Relaxed point defects in CaPtZn2 (Cmcm)

Each is one defect in a periodic cell, named by the atoms that it adds and removes. Nearby atoms may have rearranged, and its site needn't be the most stable one. Unless it was free, the lattice is the bulk crystal's, which may come from another functional.

One Ca vacancy (Ca11Pt12Zn24), relaxed in r2SCAN:
47
Lattice="0 10.0547 0 6.3881 -5.0274 -7.0476 -6.3881 5.0274 -7.0476" pbc="T T T"
Zn 0 1.971 -13.647
Pt 0 7.127 -12.333
Zn 0 1.971 -11.019
Zn -2.119 6.425 -10.976
Zn 2.119 6.425 -10.976
Zn -2.051 3.639 -10.178
Zn 2.051 3.639 -10.178
Zn 0 8.444 -10.116
Pt 4.245 2.854 -8.854
Pt -4.245 12.908 -8.854
Ca 2.095 0.736 -8.829
Ca 0 5.714 -8.809
Ca -4.293 5.763 -8.79
Ca 4.293 5.763 -8.79
Pt -2.143 7.881 -8.765
Pt 2.143 7.881 -8.765
Ca -2.095 10.79 -8.829
Pt 0 2.878 -8.633
Zn 4.337 -1.389 -7.441
Zn -2.189 3.635 -7.437
Zn 2.189 3.635 -7.437
Zn 0 8.619 -7.443
Zn -4.337 8.666 -7.441
Zn 0 1.321 -6.575
Zn 4.269 1.398 -6.643
Zn -2.126 6.379 -6.625
Zn 2.126 6.379 -6.625
Zn -4.269 11.453 -6.643
Pt 4.206 -2.861 -5.286
Ca 2.154 -0.771 -5.286
Pt -2.166 2.133 -5.286
Pt 2.166 2.133 -5.286
Ca 0 4.22 -5.286
Ca -4.373 4.322 -5.286
Ca 4.373 4.322 -5.286
Pt 0 7.133 -5.286
Pt -4.206 7.194 -5.286
Ca -2.154 9.284 -5.286
Zn 0 1.321 -3.996
Zn -2.126 6.379 -3.946
Zn 2.126 6.379 -3.946
Zn -2.189 3.635 -3.134
Zn 2.189 3.635 -3.134
Zn 0 8.619 -3.128
Pt 0 2.878 -1.939
Ca 0 5.714 -1.762
Zn 0 8.444 -0.456
